Relaxed structures: amorphous Ge20In20Se60

A learned potential made each cell by melting and quenching, and DFT then relaxed it at 0 K.

A cell of the glass, with its volume free (Ge20In20Se60), relaxed in r2SCAN+rVV10:
100
Lattice="14.037 0 0 0 14.037 0 0 0 14.037" pbc="T T T"
Ge 11.307 0.294 0.114
Se 11.946 11.929 0.466
Se 5.351 1.012 0.588
In 9.23 6.745 0.784
Se 7.447 4.489 0.92
In 2.879 8.74 1.088
Se 9.041 0.194 1.54
Ge 0.729 12.425 1.544
In 4.955 12.709 1.712
In 5.695 6.217 1.779
Se 7.36 8.327 1.845
In 8.991 11.542 1.835
Se 13.363 3.088 1.992
Se 2.994 3.174 1.962
Se 1.066 6.823 2.146
Se 10.838 5.343 2.42
Ge 1.127 4.487 2.687
Se 0.304 10.259 2.785
Se 12.907 13.739 2.843
Se 2.836 13.07 3.184
In 8.314 4.042 3.313
Se 10.36 9.967 3.325
Se 6.777 11.88 3.362
Se 6.357 2.211 3.582
Se 4.058 9.064 3.568
Ge 4.278 3.211 3.962
Se 4.786 5.578 4.247
In 12.304 11.502 4.247
In 8.004 0.018 4.429
Ge 0.622 0.689 4.387
In 2.465 7.096 4.438
Se 9.795 2.178 4.485
In 2.259 10.805 4.516
Ge 10.64 6.152 4.625
Se 8.255 6.435 4.625
Se 0.844 4.966 5.053
Se 12.177 7.784 5.144
Se 10.347 13.129 5.556
Se 3.543 1.951 5.793
Se 0.492 12.631 5.831
Se 8.162 9.887 5.916
Se 13.106 1.839 6.214
Se 1.236 8.803 6.245
Se 11.206 4.812 6.547
Se 6.558 13.977 6.627
Ge 9.528 3.111 6.679
In 1.399 2.96 6.806
Ge 9.735 11.304 6.911
Se 5.415 7.492 7.148
In 7.744 6.214 7.224
Se 4.112 11.196 7.157
Se 11.925 10.567 7.343
Se 7.363 3.662 7.357
In 11.528 7.948 7.672
Ge 13.195 13.843 7.71
In 6.512 10.203 7.89
Ge 2.507 9.711 8.049
Ge 8.091 0.142 8.346
Se 10.142 1.405 8.305
Se 4.79 1.895 8.819
Se 9.253 7.554 8.826
Se 1.164 0.886 8.925
Se 1.944 4.59 8.918
Se 8.731 11.979 9.038
Se 0.909 11.143 9.14
Se 13.417 7.167 9.442
Ge 5.056 7.506 9.48
Se 12.124 3.772 9.688
Ge 2.648 12.991 9.697
Se 2.785 8.063 9.751
Ge 3.97 3.789 9.989
Ge 6.684 1.18 10.079
Se 6.309 9.276 10.433
Se 5.644 5.444 10.496
In 0.581 2.968 10.717
Se 11.444 10.774 10.794
In 13.69 9.428 10.961
Ge 12.097 5.793 11.094
In 10.331 2.426 11.207
Ge 10.271 7.672 11.371
Se 5.997 13.296 11.36
Se 7.548 2.764 11.63
Ge 3.077 10.767 11.909
Se 10.009 13.945 11.945
Se 3.113 3.078 12.099
Se 1.909 13.073 12.183
Se 8.258 6.653 12.337
In 3.951 0.591 12.485
Se 13.601 1.481 12.627
Se 0.034 5.265 12.57
Ge 10.84 10.46 13.042
Se 1.183 9.642 13.109
In 7.688 0.484 13.249
In 6.599 8.71 13.304
Se 8.464 10.916 13.299
Se 10.6 3.758 13.526
Ge 12.928 3.467 13.715
Se 4.375 7.011 13.716
Se 11.422 8.252 13.786
Se 4.605 10.707 14.023

A cell of the glass, with its volume free (Ge20In20Se60), relaxed in r2SCAN+rVV10:
100
Lattice="14.2256 0 0 0 14.2256 0 0 0 14.2256" pbc="T T T"
In 7.051 6.971 0.241
Se 4.347 2.995 0.501
Ge 0.245 9.958 0.545
Se 12.387 2.856 0.624
Se 13.021 13.388 0.59
Se 9.196 8.793 0.697
Ge 14.17 1.281 0.89
Se 8.935 5.153 1.031
In 5.571 11.355 1.074
Ge 3.512 5.534 1.203
Ge 10.497 6.862 1.298
In 3.367 0.712 1.585
Se 1.332 8.067 1.727
Ge 9.225 12.422 1.783
Ge 2.265 12.333 1.978
Ge 13.609 6.804 2.082
Se 9.517 0.468 2.319
Se 5.355 6.907 2.319
Se 11.013 10.999 2.471
Se 1.162 1.631 2.831
Ge 12.746 12.552 2.838
Se 7.414 11.47 2.886
Se 0.432 4.949 3.023
Se 0.388 11.094 3.028
Se 3.88 10.823 3.176
Se 11.646 7.364 3.354
Se 5.055 0.312 3.782
Se 3.725 3.92 3.812
Se 7.483 3.26 3.947
Se 11.155 3.267 3.944
In 6.028 5.406 4.403
Se 8.466 6.714 4.671
Se 12.865 13.717 4.836
In 10.698 0.883 4.937
Ge 4.38 12.495 4.868
In 13.268 4.36 5.104
Ge 3.221 1.241 5.378
Se 5.566 8.658 5.485
In 9.541 4.469 5.655
Ge 2.899 4.821 5.761
Se 2.236 13.067 5.775
Se 8.572 13.992 5.941
In 7.057 1.888 6.077
Se 1.758 6.853 6.224
Ge 7.729 8.275 6.346
Se 8.995 10.213 6.267
Se 1.168 3.29 6.591
Se 5.712 12.043 6.735
Se 11.829 5.613 6.925
Se 4.958 5.212 6.982
Se 4.818 1.631 7.411
In 4.049 7.79 7.416
Se 11.786 1.382 7.567
Se 12.798 9.879 7.627
Se 8.498 3.347 7.801
Se 2.249 9.796 7.934
In 3.448 12.105 8.042
Se 8.047 6.858 8.233
Ge 9.433 0.869 8.341
Ge 13.174 12.383 8.265
In 1.022 5.243 8.463
In 10.345 10.158 8.472
In 11.943 3.702 8.739
Se 10.852 12.585 9.313
Ge 5.284 0.536 9.654
In 0.248 9.395 9.709
Se 13.656 6.819 9.825
Se 5.08 8.763 9.798
Se 0.032 3.043 9.871
Se 3.19 5.395 10.002
Ge 7.319 8.063 10.113
Se 3.226 13.66 10.07
Se 7.128 13.391 10.169
Ge 3.129 2.881 10.414
Se 8.53 10.085 10.465
Se 0.093 11.908 10.596
Ge 9.755 2.06 10.947
Se 5.539 2.475 10.929
Se 10.833 4.368 11.065
In 1.296 6.288 11.632
Ge 12.02 11.899 11.631
Se 11.823 0.798 11.716
Se 12.165 9.391 11.696
Se 8.144 6.615 11.812
Se 1.661 8.793 12.138
In 12.997 3.213 12.206
In 4.198 8.384 12.355
In 9.811 8.661 12.359
In 7.228 14.121 12.737
Ge 2.679 3.023 12.939
Se 8.511 2.162 13.144
Se 4.767 5.962 13.138
Se 1.46 0.911 13.295
Se 6.185 9.567 13.502
Se 0.898 4.616 13.552
Se 9.224 12.472 13.6
Se 4.946 13.495 13.923
In 10.676 0.773 14.149
Se 12.45 6.556 14.199
Se 2.352 11.147 14.161

A cell of the glass, with its volume free (Ge20In20Se60), relaxed in r2SCAN+rVV10:
100
Lattice="14.039 0 0 0 14.039 0 0 0 14.039" pbc="T T T"
In 0.109 4.354 0.195
Ge 8.286 7.655 0.343
Se 4.976 10.846 0.389
Se 1.018 12.402 0.421
Se 8.073 13.476 0.496
Se 4.132 3.599 0.645
Se 11.887 0.404 0.843
Se 6.289 6.592 0.771
Ge 5.689 13.086 0.765
Ge 2.554 1.617 0.895
Se 11.596 3.904 0.862
Ge 11.09 6.258 0.97
Se 13.27 7.208 0.961
In 9.101 11.153 1.398
Ge 13.037 12.57 1.691
Se 11.645 10.659 1.773
In 2.759 11.104 1.814
Se 2.743 8.34 2.115
Se 9.659 7.741 2.306
Se 1.139 3.244 2.388
In 5.49 8.543 2.403
In 12.965 1.85 2.704
Se 8.776 4.266 2.817
Se 5.018 13.827 2.858
Se 7.503 10.248 3.314
Ge 13.794 7.155 3.419
Se 0.112 13.464 3.699
Se 8.96 0.299 3.912
Se 5.611 3.013 3.921
Se 13.87 9.577 4.016
Ge 2.092 5.729 4.202
Ge 2.157 9.153 4.351
Se 3.355 11.172 4.365
In 6.851 12.616 4.442
Ge 9.223 2.676 4.466
Se 11.622 6.417 4.558
Se 5.73 6.97 4.79
Se 11.634 2.382 4.936
In 7.892 5.552 4.902
Ge 4.398 4.858 5.014
Se 2.573 1.173 5.382
Ge 10.621 11.083 5.546
Ge 10.883 14.005 5.511
Se 0.76 4.174 5.654
Ge 4.766 1.844 5.784
Ge 11 8.405 5.924
Se 2.386 7.485 5.983
In 13.808 12.741 6.202
Se 8.344 3.472 6.482
Se 8.35 11.17 6.641
Se 5.798 13.814 6.621
In 13.099 5.719 6.72
Se 8.974 7.266 6.751
Se 4.665 3.699 7.329
Se 1.982 12.059 7.448
In 2.105 2.664 7.535
Se 12.078 11.287 7.583
Se 9.952 0.743 7.732
Se 4.891 10.208 7.699
Se 13.621 0.935 7.817
Se 12.51 7.966 7.853
Se 11.39 4.167 8.036
In 7.271 8.985 8.128
In 7.852 13.284 8.302
Se 5.638 6.768 8.389
Ge 1.266 13.694 8.961
In 10.424 6.618 9.167
Ge 4.544 12.257 9.205
Se 1.439 8.647 9.319
In 11.608 13.376 9.337
Se 0.99 4.384 9.43
Se 2.96 1.122 9.621
In 4.12 8.644 9.69
Se 9.447 9.011 9.772
Se 8.429 4.941 9.934
Ge 12.701 3.938 9.997
Se 6.837 11.518 10.2
Se 7.552 1.089 10.333
Se 14.013 12.682 10.702
In 6.145 5.945 10.835
Ge 1.21 10.53 10.894
Se 5.002 3.446 10.968
Se 11.727 2.08 11.184
Se 12.272 5.957 11.22
Se 3.42 11.178 11.31
In 9.172 2.894 11.383
In 0.556 7.281 11.451
In 2.431 3.57 11.568
Se 10.531 12.293 11.626
In 8.041 13.126 11.89
Se 5.023 7.941 11.991
Ge 10.422 9.673 11.995
Se 0.042 9.527 12.659
Se 4.829 0.273 12.905
Se 0.906 2.018 12.934
Se 2.024 5.799 13.01
Se 9.774 6.462 13.003
Ge 5.605 2.577 13.18
Se 8.171 9.829 13.294
Se 7.842 3.113 13.669

A cell of the glass, with its volume free (Ge20In20Se60), relaxed in r2SCAN+rVV10:
100
Lattice="14.1264 0 0 0 14.1264 0 0 0 14.1264" pbc="T T T"
Se 9.149 6.463 0.08
Se 7.381 13.379 0.197
Se 3.008 7.46 0.322
In 11.748 11.895 0.372
Se 8.759 2.981 0.496
Se 9.826 10.147 0.487
Ge 4.7 2.718 0.571
Ge 4.147 5.623 1.094
Se 2.737 3.734 1.466
Se 5.663 10.32 1.472
Ge 1.283 11.324 1.492
Se 12.804 4.235 1.572
Se 2.883 13.154 1.772
Se 13.468 12.445 2.172
Se 5.743 1.594 2.316
In 10.582 2.993 2.331
Ge 9.631 7.015 2.303
In 8.053 10.638 2.375
Se 11.923 8.069 2.571
Ge 5.005 12.277 2.878
Se 5.505 6.204 2.974
Se 1.751 9.54 2.952
Se 11.157 0.791 3.601
Se 0.919 1.916 3.579
Se 1.239 6.032 3.696
Se 8.191 12.837 3.712
Se 9.744 5.1 3.783
In 5.755 3.661 3.859
In 12.523 5.719 3.891
Se 8.543 8.524 4.068
Ge 3.419 10.752 4.238
Ge 10.896 8.917 4.614
Se 11.41 11.211 4.735
Ge 13.01 1.635 4.764
Ge 1.635 13.594 4.922
In 3.481 6.929 4.95
Se 7.882 2.6 5.144
Se 5.08 9.118 5.103
In 1.339 3.945 5.231
Ge 9.266 11.95 5.597
Se 3.675 0.759 5.678
Se 12.62 3.764 5.758
Se 4.156 4.376 5.785
Ge 5.307 13.016 5.815
Se 11.967 7.446 6.158
Se 2.159 11.307 6.239
Se 13.949 0.277 6.539
Ge 7.132 0.579 6.455
Se 8.365 10.004 6.58
Se 2.148 7.831 7.086
Se 9.365 13.848 7.072
Se 7.86 6.447 7.449
In 7.77 3.871 7.488
In 4.084 9.762 7.501
Ge 12.02 12.954 7.731
In 3.838 2.509 7.846
Se 1.367 3.71 7.849
In 10.517 6.332 8.173
Se 5.495 12.039 8.17
Se 6.418 1.831 8.467
Se 10.228 3.527 8.5
Se 12.534 10.631 8.502
Ge 10.071 10.473 8.677
In 2.43 5.944 8.84
Se 13.048 5.936 9.227
Se 2.477 0.953 9.532
Se 12.597 0.32 9.606
Se 5.119 8.393 9.591
Se 1.356 11.264 9.719
In 3.538 12.715 9.741
Se 4.466 4.559 9.799
Se 10.103 8.308 9.974
Ge 13.344 3.559 10.126
In 7.584 7.507 10.114
Ge 13.3 8.053 10.576
Se 8.863 11.972 10.591
Se 1.743 7.676 10.699
Ge 9.486 3.539 10.798
Se 8.568 1.326 11.215
In 10.985 13.34 11.196
In 3.132 2.851 11.259
Se 7.89 5.129 11.364
Se 5.024 11.963 11.804
Ge 4.559 9.336 11.914
Ge 0.527 11.822 11.858
Se 11.545 3.515 12.029
Se 12.401 11.071 12.053
Se 0.874 3.757 12.244
Se 6.912 8.751 12.6
Se 0.886 13.993 12.613
Se 4.677 1.334 12.776
In 1.321 6.278 12.861
In 7.971 11.18 12.903
Se 13.119 7.47 13.189
In 3.277 13.173 13.32
Se 1.677 10.39 13.443
Ge 8.905 0.894 13.591
Se 11.228 0.24 13.666
Se 5.674 4.649 13.718
In 11.517 5.514 13.771

A cell of the glass, with its volume free (Ge20In20Se60), relaxed in r2SCAN+rVV10:
100
Lattice="14.12 0 0 0 14.12 0 0 0 14.12" pbc="T T T"
Se 4.286 8.284 0.006
Se 4.682 1.202 0.166
In 7.946 10.646 0.349
Se 1.832 11.392 0.319
In 12.735 1.131 0.487
Se 3.036 4.739 0.498
Se 9.48 12.738 0.607
Ge 13.517 10.214 0.71
In 7.172 0.117 0.779
Se 11.189 8.375 1.02
Se 10.45 4.893 1.075
In 5.404 3.447 1.405
Se 0.994 0.762 1.633
Ge 9.16 7.012 1.809
Se 7.916 2.383 1.924
Se 13.691 4.897 2.126
Se 12.84 12.048 2.307
Se 0.698 8.974 2.545
Ge 4.278 12.384 2.46
Se 11.386 1.514 2.691
Se 8.224 9.863 2.893
In 10.313 11.49 2.85
In 12.834 7.239 3.119
Ge 11.351 4.066 3.296
Se 6.565 5.936 3.251
Se 6.423 13.541 3.402
Se 4.175 2.879 3.743
Se 4.674 10.139 3.692
In 13.671 1.018 3.94
Se 3.086 6.488 3.885
Se 10.144 6.961 4.123
Se 2.607 13.389 4.191
In 0.983 4.909 4.288
In 13.921 10.629 4.419
Ge 4.844 5.004 4.605
Se 9.696 13.214 4.777
Se 8.927 3.234 4.919
Ge 8.341 5.492 4.874
In 6.883 11.283 4.866
In 4.742 0.545 5.298
Se 11.551 9.925 5.346
Se 0.891 2.647 5.579
In 3.35 11.302 5.635
Se 13.787 6.736 5.662
Se 13.663 13.076 5.71
Ge 11.426 12.196 5.964
In 2.166 7.469 6.293
Se 11.362 1.638 6.509
Se 1.381 10 6.622
Se 5.275 12.502 6.849
Se 4.973 7.915 6.894
Se 8.178 10.27 6.978
Ge 4.949 5.389 7.079
Se 7.806 5.928 7.128
In 13.14 3.459 7.33
Se 11.241 5.327 7.276
Se 4.597 2.191 7.413
Ge 9.353 3.62 7.395
Se 8.081 0.343 7.57
Se 2.57 5.186 7.553
Ge 8.517 12.196 8.27
Se 11.004 12.32 8.382
Ge 11.729 0.607 8.592
Ge 6.274 1.309 8.788
Se 14.008 0.343 8.978
Se 13.268 8.193 9.028
Ge 4.783 8.145 9.24
Ge 5.555 4.771 9.415
Se 14.091 4.162 9.663
In 12.128 5.937 9.723
Se 4.752 10.437 9.821
Se 7.349 3.239 9.889
Se 2.625 7.514 10.098
Se 10.763 1.882 10.251
Se 6.387 6.829 10.437
Se 0.777 11.164 10.391
Se 5.063 14.109 10.408
Se 8.165 11.463 10.507
Se 3.832 3.858 10.854
Ge 2.746 9.788 10.894
In 13.374 1.863 11.078
Ge 13.502 9.234 11.089
Ge 6.859 13.082 11.642
Se 10.47 6.065 11.72
Se 11.449 10.151 11.788
Se 1.958 1.121 11.855
In 5.8 2.443 12.193
Se 8.094 0.849 12.362
In 4.235 6.06 12.531
In 0.844 12.992 12.559
Se 12.449 13.559 12.66
Se 0.498 7.962 12.844
Ge 10.462 8.198 12.783
Se 8.131 8.615 12.902
Se 13.198 3.362 13.26
Ge 2.459 9.388 13.262
Se 6.728 4.687 13.509
Se 5.815 11.956 13.494
In 1.588 2.686 13.986
Ge 8.925 3.33 14.004

A cell of the glass, with its volume free (Ge20In20Se60), relaxed in r2SCAN+rVV10:
100
Lattice="14.0948 0 0 0 14.0948 0 0 0 14.0948" pbc="T T T"
Se 10.655 11.855 0.043
Se 11.051 1.501 0.064
Se 8.471 8.031 0.064
Se 0.18 10.935 0.089
Se 1.115 0.886 0.209
In 0.585 3.512 0.412
Se 13.079 6.484 0.605
Se 7.605 13.816 0.631
Se 4.567 1.589 0.723
Ge 3.664 10.857 0.753
Se 7.852 3.546 1.328
Se 2.782 8.776 1.512
Se 5.944 10.638 1.455
Se 2.463 4.749 1.852
In 5.135 3.736 2.11
Se 2.726 12.507 2.306
Se 11.463 9.523 2.421
Ge 0.617 10.896 2.517
Se 13.17 3.256 2.624
Ge 12 7.214 2.61
In 0.519 1.014 2.741
Se 10.044 5.868 2.745
Se 13.092 13.015 2.742
Se 5.788 6.047 3.342
Se 9.836 1.76 3.641
Se 7.812 8.893 3.601
Ge 3.416 7.076 3.741
Se 13.889 7.009 4.041
In 1.173 4.222 4.216
Ge 9.885 9.853 4.192
Ge 11 3.83 4.414
Se 9.609 12.153 4.393
Se 6.243 12.466 4.444
Se 5.831 2.311 4.46
Se 2.194 1.644 4.604
In 3.712 11.862 4.658
Ge 12.035 12.127 4.915
In 8.568 6.658 4.982
Ge 8.095 2.28 5.122
Se 3.838 9.274 5.206
Ge 5.4 5 5.696
Se 2.89 5.632 5.773
In 6.382 9.592 5.795
Se 10.442 8.527 6.148
In 13.092 8.474 6.057
Se 0.203 10.835 6.145
Se 13.372 3.747 6.195
Se 8.983 4.262 6.218
Se 12.179 0.025 6.381
In 0.378 1.377 6.501
Ge 6.591 13.279 6.639
Se 6.67 7.164 6.814
Se 2.688 12.796 6.881
Se 8.291 0.779 7.002
Se 4.331 2.232 7.73
Se 7.547 11.27 7.65
Ge 1.932 9.908 7.804
Ge 4.543 13.949 7.86
Ge 13.377 12.469 8.025
Se 0.31 7.753 8.19
Se 11.38 11.116 8.631
In 13.442 4.131 8.837
Se 0.835 1.152 9.058
Se 1.839 4.88 9.099
Se 4.518 9.134 9.229
Se 11.272 2.582 9.275
Ge 2.607 2.686 9.336
Se 11.686 6.125 9.285
Ge 9.625 4.667 9.624
Se 5.573 4.866 9.568
Se 8.463 7.745 9.652
In 13.09 9.408 9.74
In 6.056 11.163 9.85
Se 1.068 11.038 9.976
Se 4.8 13.393 10.125
In 6.02 7.289 10.412
Se 9.47 13.894 11.102
Ge 11.181 12.037 11.259
In 2.872 9.572 11.354
Se 13.184 13.59 11.424
Ge 5.222 3.612 11.54
Se 3.255 2.291 11.595
In 11.878 1.816 11.663
In 9.342 8.882 11.722
Se 7.138 2.205 11.77
Se 1.462 7.401 11.77
In 12.076 6.121 11.983
Se 7.695 11.032 12.005
Se 13.663 3.918 12.115
Se 11.938 8.828 12.057
Se 9.844 4.707 12.238
Se 3.564 11.758 12.694
Se 4.978 8.123 12.76
Se 5.113 5.088 13.372
Ge 9.576 13.812 13.492
In 7.72 5.456 13.608
Ge 6.62 9.528 13.585
In 0.728 8.373 14.009
Ge 6.774 1.812 14.091
In 12.894 13.421 14.084
